Relaxed surfaces of KSr2Ni5Ge5 (Amm2)

Miller indices refer to the conventional cell with roughly a = 4.2 Å, b = 4.1 Å, c = 28.0 Å. A slab's termination, or an adsorbate's site, needn't be the most stable one. Unless it was free, the lattice is the bulk crystal's, which may come from another functional.

A (001) slab (10 Ge, 2 K, 10 Ni and 4 Sr atoms), relaxed in r2SCAN+rVV10 with the first 8 atoms held:
26
Lattice="5.8699 0 0 0.0532 5.8697 0 0 0 29.9274" pbc="T T F"
Sr 2.935 0 13.185
Sr 0.027 2.935 13.185
Ge 0 0 14.484
Ge 2.962 2.935 14.484
Ni 4.416 1.467 15.638
Ni 1.507 4.402 15.638
Sr 1.481 1.467 16.796
Sr 4.442 4.402 16.796
K 0.001 -0.001 7.939
Ge 2.936 -0.001 9.635
Ge 0.027 2.934 9.635
Ni 1.49 1.475 10.657
Ni 4.408 1.475 10.66
Ni 1.516 4.394 10.659
Ni 4.435 4.394 10.657
Ge 2.962 2.935 11.78
Ge 0.054 5.869 11.758
Ge 4.417 1.466 18.1
Ge 1.508 4.401 18.082
Ni 0.036 2.944 19.256
Ni 2.954 2.942 19.286
Ni 0.063 5.859 19.286
Ni 2.979 5.86 19.256
Ge 1.481 1.467 20.29
Ge 4.443 4.402 20.29
K 4.416 1.467 21.98

A (115) slab (20 Ge, 4 K, 20 Ni and 8 Sr atoms), relaxed in r2SCAN+rVV10 with the first 24 atoms held:
52
Lattice="5.8699 0 0 1.401 16.1324 0 0 0 25.0653" pbc="T T F"
Ge 2.855 7.558 10.427
Ni 4.309 11.67 10.88
Sr 5.79 8.818 11.071
K 5.817 2.67 11.226
Ni 1.401 5.893 11.225
Ni 4.336 5.895 11.226
Ni 2.829 15.57 11.224
Ni 5.764 15.594 11.236
Sr 1.374 12.701 11.406
Ge 2.855 9.975 11.662
Ge 4.309 13.858 11.997
Ge 2.882 4.298 12.058
Ge 5.817 6.223 13.041
Ge 7.244 15.837 13.007
Ni 1.401 10.335 13.493
Sr 2.882 7.484 13.685
K 2.908 1.335 13.84
Ni 1.428 4.56 13.839
Ni 4.363 4.559 13.839
Ni 5.79 14.235 13.837
Ni 2.855 14.26 13.85
Sr 4.336 11.366 14.02
Ge 5.817 8.64 14.276
Ge 1.401 12.523 14.611
Ge 5.726 8.841 7.904
Ge 5.81 2.412 8.052
K 2.868 4.125 8.215
Sr 2.751 10.077 8.284
Ni 6.996 12.986 8.528
Sr 4.251 14.162 8.57
Ni 1.181 7.208 8.885
Ni 4.501 7.183 8.896
Ge 5.642 11.213 8.918
Ni 1.226 0.823 8.989
Ni 4.532 0.817 8.983
Ge 1.349 15.107 9.406
Ge 5.797 5.385 9.467
Ge 2.882 1.174 10.495
Ge 5.848 2.836 14.58
Ge 4.333 14.723 15.607
Ge 2.949 5.099 15.658
Ni 4.212 3.243 16.086
Ni 1.654 3.253 16.056
Ni 4.477 9.002 16.188
Ni 3.053 12.912 16.178
Ni 5.636 12.941 16.194
Sr 5.935 5.996 16.573
K 7.261 16.055 16.828
Ge 3.061 7.339 16.89
Sr 1.431 10.074 16.854
Ge 2.916 1.692 17.044
Ge 4.359 11.21 17.034

A (104) slab (15 Ge, 3 K, 15 Ni and 6 Sr atoms), relaxed in r2SCAN+rVV10 with the first 15 atoms held:
39
Lattice="4.1318 0 0 -2.0659 16.612 0 0 0 27.1114" pbc="T T F"
Ge 0 3.505 11.517
Ge 2.066 11.068 11.948
Ni 2.066 2.467 12.119
Sr 2.066 5.675 12.668
Ge 0 13.984 12.666
Ni 2.066 13.082 13.19
Ge 2.066 8.721 13.311
K 0 0 13.551
Ni 0 3.537 13.909
Ni 0 7.723 13.89
Ge 2.066 2.63 14.435
Sr 0 10.89 14.462
Ni 0 14.129 14.992
Ge 0 5.598 15.123
Ge 2.066 13.161 15.554
Ni 0 9.685 8.231
Ge 2.066 8.665 8.273
Sr 2.066 3.206 9.045
Ge 0 11.707 9.222
Ge 2.066 6.353 9.433
Ni 2.066 10.712 9.534
K 2.066 14.454 9.839
Ni 0 5.382 10.043
Ni 0 1.397 10.715
Ge 2.066 0.483 10.795
Sr 0 8.574 10.851
Ni 0 12.021 11.485
Ni 2.066 4.582 15.686
Sr 2.066 7.957 16.252
Ge 0 16.129 16.298
Ni 2.066 15.248 16.393
K 0 2.13 17.275
Ge 2.066 11.066 17.265
Ni 0 5.784 17.532
Ni 0 10.05 17.694
Ge 2.066 4.814 17.972
Sr 0 13.404 18.062
Ge 0 7.896 18.679
Ni 2.066 6.876 18.861

A (011) slab (15 Ge, 3 K, 15 Ni and 6 Sr atoms), relaxed in r2SCAN+rVV10 with the first 13 atoms held:
39
Lattice="4.1694 0 0 0 14.5152 0 0 0 27.3086" pbc="T T F"
Ge 2.085 1.516 11.87
Ni 0 2.547 12.018
Sr 2.085 5.056 12.379
Ni 0 7.484 12.728
Ge 0 9.916 13.078
Ni 2.085 11.077 13.245
K 0 13.927 13.654
Ni 2.085 2.255 14.063
Ge 0 3.361 14.222
Ge 0 6.048 14.609
Sr 2.085 8.336 14.938
Ni 0 10.81 15.293
Ge 2.085 11.821 15.439
Ge 2.085 2.49 7.62
Ni 0 3.005 8.218
Sr 2.085 5.697 8.177
Ni 0 8.194 8.875
Ge 0 10.56 8.991
K 0 14.385 9.233
Ni 2.085 11.413 9.502
Ni 2.085 2.868 9.943
Ge 0 4 10.221
Ge 0 6.6 10.491
Sr 2.085 8.892 10.863
Ni 0 11.448 11.238
Ge 2.085 12.528 11.452
Ge 2.085 0.913 15.91
Ni 0 1.973 16.164
Sr 2.085 4.508 16.455
Ni 0 6.854 16.867
Ge 0 9.221 17.079
Ni 2.085 10.449 17.292
Ni 2.085 2.008 17.885
K 0 13.577 18.078
Ge 0 2.867 18.415
Ge 0 5.392 18.693
Ni 0 10.474 18.958
Sr 2.085 7.799 19.216
Ge 2.085 11.02 19.565

A (106) slab (20 Ge, 4 K, 20 Ni and 8 Sr atoms), relaxed in r2SCAN+rVV10 with the first 19 atoms held:
52
Lattice="4.1318 0 0 -2.0659 19.0494 0 0 0 28.2073" pbc="T T F"
Ge 2.066 5.089 12.342
Ge 0 8.088 12.494
Ni 2.066 14.377 12.548
K 2.066 10.836 12.866
Ni 2.066 7.301 13.18
Ge 0 13.586 13.237
Ge 2.066 16.63 13.35
Ge 2.066 3.042 14.124
Ni 0 15.725 14.138
Sr 0 18.979 14.069
Sr 0 5.39 14.843
Ni 0 8.671 14.751
Ni 0 2.172 14.881
Ge 2.066 7.827 15.486
Ge 0 10.826 15.639
Ni 2.066 17.115 15.693
K 2.066 13.574 16.011
Ni 2.066 10.039 16.324
Ge 0 16.323 16.381
Ge 0 16.139 7.759
Sr 0 12.987 7.862
Ni 2.066 15.317 8.347
Sr 2.066 18.682 8.352
Ni 0 3.087 8.863
Ge 2.066 2.105 9.101
Ge 0 5.244 9.525
K 2.066 8.017 9.63
Ni 2.066 11.642 9.873
Ni 2.066 4.336 9.999
Ge 0 10.732 10.138
Ge 2.066 13.892 10.241
Ge 2.066 0.214 10.849
Sr 0 16.196 10.898
Ni 0 12.905 11.028
Sr 0 2.542 11.721
Ni 0 5.939 11.7
Ni 2.066 18.407 11.657
Ge 0 0.35 16.484
Sr 2.066 2.789 17.15
Ni 0 18.477 17.235
Ge 2.066 5.941 17.429
Ni 0 11.486 17.881
Ni 0 5.077 18.107
Sr 0 8.231 18.21
Ge 2.066 10.612 18.574
Ni 0 0.9 18.813
Ge 0 13.656 18.8
Ni 2.066 12.823 18.856
K 2.066 16.369 19.301
Ge 2.066 0.043 19.453
Ge 0 3.19 19.538
Ni 2.066 2.232 19.932

A (119) slab (25 Ge, 5 K, 25 Ni and 10 Sr atoms), relaxed in r2SCAN+rVV10 with the first 27 atoms held:
65
Lattice="5.8699 0 0 1.3479 19.5152 0 0 0 27.4026" pbc="T T F"
K 5.71 11.917 11.562
Ge 4.309 1.31 11.778
Ge 2.749 16.841 12.101
Sr 2.829 4.005 12.261
Ni 1.295 15.023 12.424
Ni 4.23 15.024 12.425
Ge 5.737 8.583 12.484
Ge 2.775 13.263 12.799
Ni 1.348 6.838 12.872
Ni 4.283 6.818 12.854
Ge 5.764 4.961 13.141
Sr 5.684 17.883 13.059
Ni 2.855 1.166 13.639
K 2.802 9.931 13.723
Ge 2.749 18.839 13.938
Ge 5.71 14.854 14.262
Sr 5.79 2.019 14.422
Ge 2.829 6.597 14.644
Ni 1.321 13.038 14.586
Ni 4.256 13.037 14.585
Ni 1.374 4.832 15.015
Ni 4.309 4.852 15.033
Ge 5.737 11.277 14.96
Sr 2.775 15.896 15.22
Ge 2.855 2.975 15.301
Ni 1.295 18.695 15.799
K 5.764 7.945 15.883
Ge 1.252 1.283 7.885
Ni 1.369 18.956 8.408
Ni 3.982 19.021 8.411
Sr 4.151 2.39 8.528
Ge 2.725 17.149 8.598
K 2.757 13.863 9.315
Ge 1.171 3.292 9.451
Ni 2.582 5.058 9.574
Sr 5.707 6.226 9.87
Ge 5.633 18.93 10.015
Ge 2.788 10.48 10.3
Ni 1.193 17.028 10.312
Ni 4.272 17.018 10.307
Ge 5.689 15.22 10.654
Sr 1.355 0.425 10.981
Ge 2.809 6.847 10.992
Ni 1.542 8.741 10.979
Ni 4.057 8.755 10.984
Ni 5.65 3.257 11.387
Ge 5.793 16.796 16.253
Ni 1.57 11.17 16.441
Sr 2.902 0.009 16.488
Ni 4.074 11.164 16.476
Ge 2.829 13.076 16.471
Ge 5.788 4.652 16.801
Ni 4.372 2.867 17.136
Ge 2.808 9.437 17.143
Ni 1.36 2.884 17.158
Ge 5.82 0.934 17.407
Sr 5.811 13.654 17.639
K 2.85 6.025 18.143
Ni 4.357 16.645 18.07
Ge 2.905 14.878 18.262
Ge 2.876 2.75 18.901
Ni 1.582 0.886 19.028
Ni 4.213 0.925 19.062
Sr 1.335 17.512 19.053
Ge 4.268 18.566 19.399

A (102) slab (30 Ge, 6 K, 30 Ni and 12 Sr atoms), relaxed in r2SCAN+rVV10 with the first 28 atoms held:
78
Lattice="8.2637 0 0 -2.0659 14.9602 0 0 0 27.5727" pbc="T T F"
K 0 1.162 11.784
K 4.132 1.162 11.784
Sr 2.066 6.883 12.295
Sr 6.198 6.883 12.295
Ni 0 13.365 12.584
Ni 4.132 13.365 12.584
Ge 2.066 12.29 12.896
Ge 6.198 12.29 12.896
Ni 0 4.508 12.984
Ni 4.132 4.508 12.984
Ge 2.066 3.501 13.276
Ge 6.198 3.501 13.276
Ge 2.066 9.683 13.653
Ge 6.198 9.683 13.653
Ni 0 8.575 13.974
Ni 4.132 8.575 13.974
Ge 0 14.947 14.296
Ge 4.132 14.947 14.296
Ni 2.066 13.945 14.587
Ni 6.198 13.945 14.587
Ge 0 6.216 14.659
Ge 4.132 6.216 14.659
Ni 2.066 5.063 14.993
Ni 6.198 5.063 14.993
Sr 0 11.512 15.293
Sr 4.132 11.512 15.293
K 0 2.324 15.788
K 4.132 2.324 15.788
K 6.197 14.786 7.771
Sr 2.064 5.424 8.245
Sr 6.2 5.424 8.245
Ge 2.066 10.987 8.801
Ge 6.198 11.004 8.779
Ni 0.001 11.987 8.998
Ni 4.13 11.987 8.999
Ge 2.077 2.334 9.213
Ge 6.188 2.334 9.214
Ni 0 3.242 9.405
Ni 4.132 3.264 9.429
Ge 2.064 8.398 9.361
Ge 6.201 8.4 9.355
Ni -0.001 7.298 9.706
Ni 4.133 7.306 9.703
Ge 0.014 13.795 10.344
Ge 4.117 13.795 10.344
Ni 2.065 12.685 10.521
Ni 6.198 12.703 10.52
Ge 0 5.116 10.709
Ge 4.132 5.135 10.718
Ni 2.067 3.891 10.989
Ni 6.198 3.891 10.989
Sr -0.004 10.196 11.224
Sr 4.136 10.195 11.223
Sr 2.071 8.197 16.326
Sr 6.193 8.195 16.326
Ni 0 14.526 16.602
Ni 4.133 14.527 16.601
Ge 6.197 13.346 16.842
Ge 2.067 13.367 16.853
Ni 0 5.714 17.005
Ni 4.132 5.695 17.008
Ge 2.05 4.615 17.245
Ge 6.214 4.613 17.244
Ge 2.067 10.941 18.066
Ge 6.197 10.93 18.072
Ni 0 0.243 18.151
Ni 4.132 0.267 18.179
Ni 0.003 9.826 18.213
Ni 4.129 9.819 18.221
Ge 2.055 1.15 18.355
Ge 6.209 1.151 18.353
Ni 2.064 6.438 18.559
Ni 6.2 6.434 18.559
Ge -0.001 7.481 18.644
Ge 4.133 7.467 18.663
Sr -0.001 13.035 19.348
Sr 4.133 13.035 19.348
K 4.132 3.646 19.807

A (013) slab (15 Ge, 3 K, 15 Ni and 6 Sr atoms), relaxed in r2SCAN+rVV10 with the first 15 atoms held:
39
Lattice="4.1694 0 0 0 15.6472 0 0 0 28.4575" pbc="T T F"
Ge 0 6.937 12.017
Ge 0 13.563 12.625
Ge 2.085 4.134 13.057
Ge 0 9.429 13.092
Ni 2.085 14.64 13.09
Ni 0 5.091 13.47
Sr 2.085 11.552 14.008
K 0 1.637 14.23
Sr 2.085 7.418 14.474
Ni 0 13.846 14.997
Ni 2.085 4.274 15.368
Ni 0 9.67 15.446
Ge 2.085 14.785 15.402
Ge 0 5.3 15.811
Ge 0 11.926 16.419
Ni 2.085 7.892 8.18
Ge 0 8.902 8.217
Ge 2.085 5.954 9.329
Ge 0 11.158 9.329
Ni 0 6.941 9.616
Sr 2.085 13.49 10.077
K 0 3.31 10.289
Sr 2.085 9.169 10.736
Ge 2.085 0.797 11.545
Ni 2.085 5.937 11.618
Ni 0 15.586 11.626
Ni 0 11.378 11.658
Ni 0 3.389 16.949
Ge 0 7.692 16.884
Ni 2.085 12.989 16.855
Ge 2.085 2.575 17.029
Sr 2.085 9.848 17.74
K 0 0.041 18.166
Sr 2.085 5.66 18.369
Ni 0 12.154 18.809
Ni 0 8.148 19.092
Ge 2.085 13.138 19.152
Ge 0 10.211 20.204
Ni 2.085 11.188 20.255
